Relaxed crystal structures

Co5Pt7 (Cm), relaxed in r2SCAN:
{"group": "Cm", "cell": {"a": 11.295, "b": 3.819, "c": 8.528, "beta": 116.19}, "sites": [["Co", "2a", 0, 0, 0], ["Co", "2a", 0.0718, 0, 0.7607], ["Co", "2a", 0.1746, 0, 0.5193], ["Co", "2a", 0.4141, 0, 0.7548], ["Co", "2a", 0.8354, 0, 0.517], ["Pt", "2a", 0.2523, 0, 0.2719], ["Pt", "2a", 0.3373, 0, 0.0049], ["Pt", "2a", 0.504, 0, 0.5255], ["Pt", "2a", 0.5885, 0, 0.2692], ["Pt", "2a", 0.6544, 0, -0.004], ["Pt", "2a", 0.7564, 0, 0.7538], ["Pt", "2a", 0.9193, 0, 0.2638]]}

Mn2Co5SiB2 (P4/mbm), relaxed in r2SCAN:
{"group": "P4/mbm", "cell": {"a": 8.423, "c": 2.777}, "sites": [["Mn", "4g", 0.176, 0.676, 0], ["Co", "2c", 0, 0.5, 0.5], ["Co", "8j", 0.0681, 0.2127, 0.5], ["Si", "2a", 0, 0, 0], ["B", "4g", 0.3758, 0.8758, 0]]}

Zr5Co4Ni (Cmcm), relaxed in r2SCAN:
{"group": "Cmcm", "cell": {"a": 16.086, "b": 9.646, "c": 4.225}, "sites": [["Zr", "4c", 0, 0.3636, 0.25], ["Zr", "8g", 0.1995, 0.3618, 0.25], ["Zr", "8g", 0.3985, 0.359, 0.25], ["Ni", "4c", 0, 0.0795, 0.25], ["Co", "8g", 0.1994, 0.0865, 0.25], ["Co", "8g", 0.4018, 0.0877, 0.25]]}

LuZrCo4B4 (P4/mmm), relaxed in r2SCAN:
{"group": "P4/mmm", "cell": {"a": 3.482, "c": 8.77}, "sites": [["Lu", "1a", 0, 0, 0], ["Zr", "1d", 0.5, 0.5, 0.5], ["Co", "4i", 0, 0.5, 0.2585], ["B", "2g", 0, 0, 0.3839], ["B", "2h", 0.5, 0.5, 0.1485]]}
